Relaxed crystal structures

Hg2CdTe2S (Cc), relaxed in r2SCAN+rVV10:
{"group": "Cc", "cell": {"a": 7.707, "b": 13.368, "c": 7.709, "beta": 109.28}, "sites": [["Hg", "4a", 0.351, 0.0826, 0.117], ["Hg", "4a", 0.374, 0.734, 0.1184], ["Cd", "4a", 0.3866, 0.4302, 0.1558], ["Te", "4a", -0.0018, 0.4129, 0.0046], ["Te", "4a", -0.0088, 0.7562, 0.0049], ["S", "4a", -0.0045, 0.0765, 0.0058]]}
